Relaxed structures: P63/mmc AuSn(10-10) on I-42d ZnSnP2(101)

3 cells of AuSn(10-10) on 2 of ZnSnP2(101), with [0001] along [010]; the film is strained by +0.8% and −3.0% in the plane and +1.9% along its normal. The learned potential PET-MAD placed the film on the substrate, for up to three pairs of terminations. DFT then relaxed up to 6 Å on each side of the interface, with the rest of the substrate held and the rest of the film rigid, and the same atoms of each slab alone.

The interface (24 Au, 40 P, 44 Sn and 20 Zn atoms), relaxed in r2SCAN+rVV10:
128
Lattice="5.6306 0 0 0 12.6116 0 0 0 53.76" pbc="T T F"
P 1.626 2.097 6.875
Zn 0.043 0.63 7.353
Zn 0.43 3.7 8.081
P 1.545 5.768 8.13
P 4.13 11.84 8.182
Sn 2.813 1.265 8.925
Sn 0.311 7.521 9.357
P 1.612 9.582 9.393
P 4.363 3.159 9.596
Sn 2.852 5.058 10.186
Sn 5.618 11.353 10.183
P 1.412 0.689 10.954
P 4.161 7.052 10.995
Zn 2.757 8.938 11.425
Zn 0.03 2.533 11.48
P 1.298 4.45 12.092
P 4.097 10.756 12.103
Zn 2.815 0.032 12.728
Zn 0 6.338 12.728
P 4.223 1.867 13.248
P 1.408 8.173 13.248
Sn 2.815 3.813 13.987
Sn 0 10.119 13.987
P 4.346 5.704 14.617
P 1.531 12.01 14.617
Sn 0 1.289 15.247
Sn 2.815 7.595 15.247
P 1.408 3.234 15.987
P 4.223 9.54 15.987
Zn 0 5.07 16.507
Zn 2.815 11.376 16.507
P 4.1 0.655 17.136
P 1.285 6.961 17.136
Zn 2.815 2.546 17.766
Zn 0 8.851 17.766
P 4.223 4.381 18.286
P 1.408 10.687 18.286
Sn 0 0.021 19.026
Sn 2.815 6.327 19.026
P 1.531 1.912 19.655
P 4.346 8.218 19.655
Sn 0 3.803 20.285
Sn 2.815 10.108 20.285
P 1.408 5.748 21.025
P 4.223 12.054 21.025
Zn 2.815 1.278 21.545
Zn 0 7.584 21.545
P 4.1 3.169 22.175
P 1.285 9.475 22.175
Zn 2.815 5.059 22.804
Zn 0 11.365 22.804
P 1.408 0.589 23.324
P 4.223 6.895 23.324
Sn 0 2.535 24.064
Sn 2.815 8.841 24.064
P 1.531 4.426 24.694
P 4.346 10.732 24.694
Sn 2.815 0.011 25.324
Sn 0 6.316 25.324
P 4.223 1.956 26.064
P 1.408 8.262 26.064
Zn 0.022 10.118 26.544
Zn 2.788 3.766 26.609
P 4.097 5.655 27.201
P 1.25 12.032 27.193
Zn 2.832 7.545 27.816
Zn 5.618 1.311 27.903
P 4.171 9.457 28.243
P 1.458 3.063 28.46
Sn 2.819 11.437 29.049
Sn 5.623 4.995 29.088
P 1.536 6.895 29.687
P 4.326 0.669 29.856
Sn 0.017 8.833 30.145
Sn 2.606 2.412 30.686
P 1.369 10.807 31.02
P 4.137 4.448 31.063
Zn 2.746 6.281 31.624
P 4.134 8.152 31.975
Sn 5.224 12.392 32.249
Zn 3.026 10.112 32.485
Au 1.549 1.579 33.029
Sn 5.55 3.896 33.156
Sn 0.374 7.881 33.645
Au 1.788 5.639 33.967
Au 4.329 1.72 34.304
Au 4.402 10.893 34.498
Au 1.492 10.13 34.605
Au 4.375 5.96 34.877
Sn 2.347 0.062 35.271
Sn 2.925 3.706 35.63
Sn 3.282 8.339 35.736
Sn 0.114 1.915 36.698
Sn 0.576 6.133 36.863
Sn 0.036 10.4 36.942
Au 4.488 4.135 38.031
Au 1.646 12.502 38.05
Au 1.696 8.375 38.077
Au 1.659 3.915 38.167
Au 4.531 8.164 38.222
Au 4.431 12.51 38.197
Sn 3.091 1.952 39.438
Sn 3.091 6.156 39.438
Sn 3.091 10.36 39.438
Sn 0.275 4.052 40.612
Sn 0.275 8.256 40.612
Sn 0.275 12.46 40.612
Au 1.686 1.951 41.936
Au 4.501 1.952 41.936
Au 1.686 6.155 41.936
Au 4.501 6.156 41.936
Au 1.686 10.359 41.936
Au 4.501 10.36 41.936
Sn 3.092 4.054 43.189
Sn 3.092 8.258 43.189
Sn 3.092 12.462 43.189
Sn 0.279 1.961 44.456
Sn 0.279 6.164 44.456
Sn 0.279 10.368 44.456
Au 1.673 4.062 45.662
Au 4.51 4.065 45.659
Au 1.673 8.266 45.662
Au 4.51 8.269 45.659
Au 1.673 12.47 45.662
Au 4.51 12.472 45.659
Sn 3.092 1.962 46.889
Sn 3.092 6.166 46.889
Sn 3.092 10.37 46.889

The slab of I-42d ZnSnP2(101) alone (40 P, 20 Sn and 20 Zn atoms), relaxed in r2SCAN+rVV10:
80
Lattice="5.6306 0 0 0 12.6116 0 0 0 40.32" pbc="T T F"
P 1.626 2.097 7.38
Zn 0.043 0.63 7.858
Zn 0.43 3.7 8.586
P 1.545 5.768 8.635
P 4.13 11.84 8.687
Sn 2.813 1.265 9.431
Sn 0.311 7.521 9.862
P 1.612 9.582 9.899
P 4.363 3.159 10.102
Sn 2.852 5.058 10.691
Sn 5.618 11.353 10.688
P 1.412 0.689 11.459
P 4.161 7.052 11.501
Zn 2.757 8.938 11.931
Zn 0.03 2.533 11.986
P 1.298 4.45 12.598
P 4.097 10.756 12.608
Zn 2.815 0.032 13.233
Zn 0 6.338 13.233
P 4.223 1.867 13.753
P 1.408 8.173 13.753
Sn 2.815 3.813 14.493
Sn 0 10.119 14.493
P 4.346 5.704 15.123
P 1.531 12.01 15.123
Sn 0 1.289 15.753
Sn 2.815 7.595 15.753
P 1.408 3.234 16.492
P 4.223 9.54 16.492
Zn 0 5.07 17.012
Zn 2.815 11.376 17.012
P 4.1 0.655 17.642
P 1.285 6.961 17.642
Zn 2.815 2.546 18.272
Zn 0 8.851 18.272
P 4.223 4.381 18.791
P 1.408 10.687 18.791
Sn 0 0.021 19.531
Sn 2.815 6.327 19.531
P 1.531 1.912 20.161
P 4.346 8.218 20.161
Sn 0 3.803 20.791
Sn 2.815 10.108 20.791
P 1.408 5.748 21.531
P 4.223 12.054 21.531
Zn 2.815 1.278 22.05
Zn 0 7.584 22.05
P 4.1 3.169 22.68
P 1.285 9.475 22.68
Zn 2.815 5.059 23.31
Zn 0 11.365 23.31
P 1.408 0.589 23.83
P 4.223 6.895 23.83
Sn 0 2.535 24.57
Sn 2.815 8.841 24.57
P 1.531 4.426 25.199
P 4.346 10.732 25.199
Sn 2.815 0.011 25.829
Sn 0 6.316 25.829
P 4.223 1.956 26.569
P 1.408 8.262 26.569
Zn 2.831 3.803 27.063
Zn 5.623 10.094 27.097
P 4.113 5.685 27.727
P 1.278 11.982 27.719
Zn 2.837 7.597 28.333
Zn 5.566 1.196 28.392
P 1.344 3.083 28.809
P 4.227 9.43 28.875
Sn 0.036 5.078 29.629
Sn 2.8 11.383 29.636
P 1.548 6.975 30.22
P 4.422 0.552 30.427
Sn 3.156 2.633 30.42
Sn 5.629 8.866 30.913
P 1.323 10.905 31.645
P 4.368 4.378 31.684
Zn 3.253 6.443 31.718
Zn 2.869 9.512 32.484
P 4.438 8.026 32.96

The strained slab of P63/mmc AuSn(10-10) alone (24 Au and 24 Sn atoms), relaxed in r2SCAN+rVV10:
48
Lattice="5.6306 0 0 0 12.6116 0 0 0 26.88" pbc="T T F"
Sn 0.231 4.119 6.623
Sn 0.227 8.322 6.622
Sn 0.23 12.526 6.622
Au 1.652 2.012 7.82
Au 4.433 2.013 7.816
Au 1.653 6.22 7.82
Au 4.433 6.214 7.817
Au 1.652 10.419 7.821
Au 4.433 10.421 7.815
Sn 3.042 4.111 9.029
Sn 3.046 8.315 9.03
Sn 3.044 12.519 9.029
Sn 0.225 1.975 10.257
Sn 0.226 6.179 10.257
Sn 0.225 10.383 10.257
Au 1.64 4.072 11.538
Au 4.441 4.072 11.537
Au 1.641 8.276 11.537
Au 4.442 8.276 11.538
Au 1.64 12.479 11.537
Au 4.441 12.48 11.538
Sn 3.04 1.961 12.842
Sn 3.04 6.165 12.842
Sn 3.04 10.369 12.842
Sn 0.225 4.061 14.016
Sn 0.225 8.264 14.016
Sn 0.225 12.468 14.016
Au 1.635 1.96 15.34
Au 4.45 1.96 15.339
Au 1.635 6.164 15.34
Au 4.45 6.164 15.339
Au 1.635 10.367 15.34
Au 4.45 10.368 15.339
Sn 3.041 4.063 16.593
Sn 3.041 8.267 16.593
Sn 3.041 12.471 16.593
Sn 0.228 1.969 17.86
Sn 0.228 6.173 17.86
Sn 0.228 10.377 17.86
Au 1.622 4.07 19.066
Au 4.46 4.073 19.062
Au 1.622 8.274 19.066
Au 4.46 8.277 19.062
Au 1.622 12.478 19.066
Au 4.46 12.481 19.062
Sn 3.042 1.971 20.292
Sn 3.042 6.175 20.292
Sn 3.042 10.379 20.292

The interface (24 Au, 40 P, 44 Sn and 20 Zn atoms), relaxed in r2SCAN+rVV10:
128
Lattice="5.6306 0 0 0 12.6116 0 0 0 53.76" pbc="T T F"
P 3.436 7.502 7.075
P 4.135 11.939 7.823
P 1.857 6.051 7.937
Zn 2.985 9.81 7.885
Zn 0.897 3.569 8.045
Sn 2.649 1.422 8.516
Sn 5.453 7.52 8.722
P 4.492 3.18 9.3
P 1.253 9.507 9.386
Sn 5.478 11.521 9.92
Sn 2.96 5.093 10.061
P 1.448 0.72 10.693
P 4.223 7.065 10.851
Zn 2.73 8.911 11.217
Zn 0.043 2.511 11.264
P 1.301 4.44 11.866
P 4.07 10.764 11.886
Zn 2.815 0.032 12.518
Zn 0 6.338 12.518
P 4.223 1.867 13.037
P 1.408 8.173 13.037
Sn 2.815 3.813 13.777
Sn 0 10.119 13.777
P 4.346 5.704 14.407
P 1.531 12.01 14.407
Sn 0 1.289 15.037
Sn 2.815 7.595 15.037
P 1.408 3.234 15.777
P 4.223 9.54 15.777
Zn 0 5.07 16.296
Zn 2.815 11.376 16.296
P 4.1 0.655 16.926
P 1.285 6.961 16.926
Zn 2.815 2.546 17.556
Zn 0 8.851 17.556
P 4.223 4.381 18.076
P 1.408 10.687 18.076
Sn 0 0.021 18.816
Sn 2.815 6.327 18.816
P 1.531 1.912 19.445
P 4.346 8.218 19.445
Sn 0 3.803 20.075
Sn 2.815 10.108 20.075
P 1.408 5.748 20.815
P 4.223 12.054 20.815
Zn 2.815 1.278 21.335
Zn 0 7.584 21.335
P 4.1 3.169 21.965
P 1.285 9.475 21.965
Zn 2.815 5.059 22.594
Zn 0 11.365 22.594
P 1.408 0.589 23.114
P 4.223 6.895 23.114
Sn 0 2.535 23.854
Sn 2.815 8.841 23.854
P 1.531 4.426 24.484
P 4.346 10.732 24.484
Sn 2.815 0.011 25.113
Sn 0 6.316 25.113
P 4.223 1.956 25.853
P 1.408 8.262 25.853
Zn 2.829 3.805 26.357
Zn 0.008 10.1 26.375
P 4.093 5.704 27.001
P 1.303 11.982 27.019
Zn 5.624 1.245 27.605
Zn 2.808 7.583 27.666
P 1.345 3.119 28.069
P 4.244 9.392 28.153
Sn 0.013 5.099 28.885
Sn 2.84 11.32 28.914
P 4.365 0.641 29.516
P 1.547 6.968 29.619
Sn 2.769 2.522 30.026
Sn 5.526 8.791 30.252
P 4.002 4.575 30.754
P 1.417 10.74 30.914
Zn 0.176 0.089 31.313
Zn 2.329 6.167 31.726
P 1.429 1.95 32.071
Au 2.446 9.68 32.817
Sn 5.181 3.676 32.853
Sn 4.668 8.162 32.922
Sn 4.159 11.934 33.407
Au 0.592 5.988 33.833
Au 3.118 1.954 33.883
Au 3.359 5.991 34.14
Au 0.253 10.114 34.464
Au 0.289 1.466 34.646
Sn 1.869 8.099 35.382
Sn 1.911 12.073 35.425
Sn 1.826 3.936 35.462
Sn 4.738 6.07 36.523
Sn 4.247 1.915 36.667
Sn 4.462 10.258 36.731
Au 0.305 3.898 37.852
Au 3.124 8.099 37.908
Au 3.127 4.115 37.976
Au 0.314 8.182 37.954
Au 0.248 12.403 37.969
Au 3.062 12.368 37.963
Sn 1.664 1.872 39.252
Sn 1.664 6.076 39.252
Sn 1.664 10.28 39.252
Sn 4.479 3.972 40.426
Sn 4.479 8.175 40.426
Sn 4.479 12.379 40.426
Au 0.259 1.871 41.75
Au 3.074 1.871 41.749
Au 0.259 6.075 41.75
Au 3.074 6.075 41.749
Au 0.259 10.279 41.75
Au 3.074 10.279 41.749
Sn 1.665 3.974 43.003
Sn 1.665 8.178 43.003
Sn 1.665 12.382 43.003
Sn 4.482 1.88 44.27
Sn 4.482 6.084 44.27
Sn 4.482 10.288 44.27
Au 0.246 3.982 45.476
Au 3.084 3.984 45.472
Au 0.246 8.185 45.476
Au 3.084 8.188 45.472
Au 0.246 12.389 45.476
Au 3.084 12.392 45.472
Sn 1.665 1.882 46.702
Sn 1.665 6.086 46.702
Sn 1.665 10.29 46.702

The slab of I-42d ZnSnP2(101) alone (40 P, 20 Sn and 20 Zn atoms), relaxed in r2SCAN+rVV10:
80
Lattice="5.6306 0 0 0 12.6116 0 0 0 38.4" pbc="T T F"
P 3.436 7.502 6.842
P 4.135 11.939 7.59
P 1.857 6.051 7.704
Zn 2.985 9.81 7.652
Zn 0.897 3.569 7.812
Sn 2.649 1.422 8.283
Sn 5.453 7.52 8.489
P 4.492 3.18 9.067
P 1.253 9.507 9.153
Sn 5.478 11.521 9.686
Sn 2.96 5.093 9.828
P 1.448 0.72 10.46
P 4.223 7.065 10.617
Zn 0.043 2.511 11.031
Zn 2.73 8.911 10.984
P 1.301 4.44 11.633
P 4.07 10.764 11.652
Zn 2.815 0.032 12.284
Zn 0 6.338 12.284
P 4.223 1.867 12.804
P 1.408 8.173 12.804
Sn 2.815 3.813 13.544
Sn 0 10.119 13.544
P 4.346 5.704 14.174
P 1.531 12.01 14.174
Sn 0 1.289 14.804
Sn 2.815 7.595 14.804
P 1.408 3.234 15.544
P 4.223 9.54 15.544
Zn 0 5.07 16.063
Zn 2.815 11.376 16.063
P 4.1 0.655 16.693
P 1.285 6.961 16.693
Zn 2.815 2.546 17.323
Zn 0 8.851 17.323
P 4.223 4.381 17.842
P 1.408 10.687 17.842
Sn 0 0.021 18.582
Sn 2.815 6.327 18.582
P 1.531 1.912 19.212
P 4.346 8.218 19.212
Sn 0 3.803 19.842
Sn 2.815 10.108 19.842
P 1.408 5.748 20.582
P 4.223 12.054 20.582
Zn 2.815 1.278 21.102
Zn 0 7.584 21.102
P 4.1 3.169 21.731
P 1.285 9.475 21.731
Zn 2.815 5.059 22.361
Zn 0 11.365 22.361
P 1.408 0.589 22.881
P 4.223 6.895 22.881
Sn 0 2.535 23.621
Sn 2.815 8.841 23.621
P 1.531 4.426 24.25
P 4.346 10.732 24.25
Sn 2.815 0.011 24.88
Sn 0 6.316 24.88
P 4.223 1.956 25.62
P 1.408 8.262 25.62
Zn 2.885 3.824 26.084
Zn 5.603 10.098 26.156
P 4.129 5.71 26.809
P 1.249 11.976 26.776
Zn 5.555 1.232 27.429
Zn 2.836 7.622 27.402
P 1.447 3.072 27.764
P 4.25 9.414 27.973
Sn 0.163 5.013 28.584
Sn 2.647 11.221 28.745
P 4.068 0.622 29.258
P 1.658 6.947 29.36
Sn 2.642 2.609 29.907
Sn 5.482 8.722 30.128
Zn 3.692 6.66 30.611
Zn 0.178 0.321 30.733
P 4.677 4.074 30.705
P 1.306 10.807 30.866
P 0.622 2.614 31.553
